Relaxed structures: In0.0625Al0.125Ga0.8125As/In0.75Ga0.25As0.3125P0.6875 on GaAs(001)

Each layer is strained to the substrate's lattice, and an alloy is one quasirandom cell.

A superlattice of the two layers (Al2As33Ga26In20P15), relaxed in r2SCAN:
96
Lattice="7.9917 0 0 0 7.9917 0 0 0 35.1977" pbc="T T T"
Ga 3.989 4.01 0.737
In 0.019 7.987 0.732
Ga 3.98 7.953 0.71
Ga 0.006 3.994 0.759
As 2.005 4.009 2.173
As 5.987 4.008 2.158
As 2.098 7.973 2.245
As 5.899 7.976 2.211
Ga 2.023 2.011 3.593
Ga 5.971 2.007 3.58
Ga 2.015 5.974 3.618
Ga 5.98 5.981 3.602
As 4 2.007 5.02
As 7.989 1.991 4.982
As 4 5.983 5.027
As 7.991 5.997 5.003
Al 7.991 0.001 6.416
Ga -0.001 3.992 6.404
Ga 4 3.995 6.416
Ga 3.998 7.99 6.424
As 1.997 0 7.835
As 5.997 0.001 7.838
As 2.012 3.995 7.814
As 5.984 3.992 7.816
Ga 2.02 2.01 9.237
Al 5.977 2.009 9.233
Ga 2.018 5.982 9.238
Ga 5.977 5.979 9.235
As 7.99 2.087 10.588
As 0.001 5.913 10.6
As 4.002 1.994 10.679
As 3.999 6.001 10.689
Ga 3.999 0.009 12.123
In 7.986 0.01 12.111
Ga 0.003 3.994 12.084
Ga 3.996 3.992 12.094
As 1.996 3.991 13.504
As 5.998 3.99 13.506
As 2.084 0.015 13.613
As 5.906 0.015 13.637
Ga 2.014 5.97 14.941
Ga 2.007 2.033 14.982
Ga 5.987 2.045 15.001
Ga 5.982 5.958 14.96
As 3.987 5.949 16.346
As 0.012 5.965 16.325
As 0.011 2.038 16.397
As 3.987 2.052 16.394
In 3.989 7.976 17.937
In 0.009 7.962 17.959
In 0.051 4.041 18.074
In 3.949 4.024 18.059
As 5.976 4.078 19.641
As 2.011 7.931 19.59
As 5.984 7.912 19.565
P 2.022 4.078 19.671
Ga 2.062 5.991 21.043
In 2.024 2.017 21.147
In 5.976 1.969 21.131
Ga 5.93 6.025 21.075
As 0.004 5.999 22.378
P 3.993 6.086 22.462
P 7.98 2.006 22.614
P 4.017 1.899 22.7
In 4.018 4.062 24.01
Ga 4.009 7.925 24.004
In 7.961 4.034 24.067
In 7.972 7.964 24.061
P 2.111 7.96 25.402
P 2.011 4.009 25.508
P 5.879 7.874 25.499
P 5.971 4.11 25.604
In 2.06 1.959 26.949
In 5.936 1.974 26.962
In 2.008 6.017 26.993
Ga 5.962 6.014 26.983
P 4.089 6.006 28.409
P 7.883 6.017 28.375
As 0.009 1.985 28.529
P 3.991 1.989 28.546
In 3.979 4.043 29.98
In 0.016 4.1 30.033
In 4.018 7.946 30.009
In 7.964 7.894 30.053
P 2.029 4.115 31.569
As 5.962 4.085 31.616
As 2.013 7.882 31.639
As 5.973 7.895 31.693
In 2.021 2.068 33.058
Ga 2.072 5.924 33.07
Ga 5.916 5.958 33.136
In 5.975 2.023 33.158
As 0.014 5.884 34.419
P 3.978 5.965 34.528
P 0.03 2.109 34.589
P 3.969 1.999 34.674
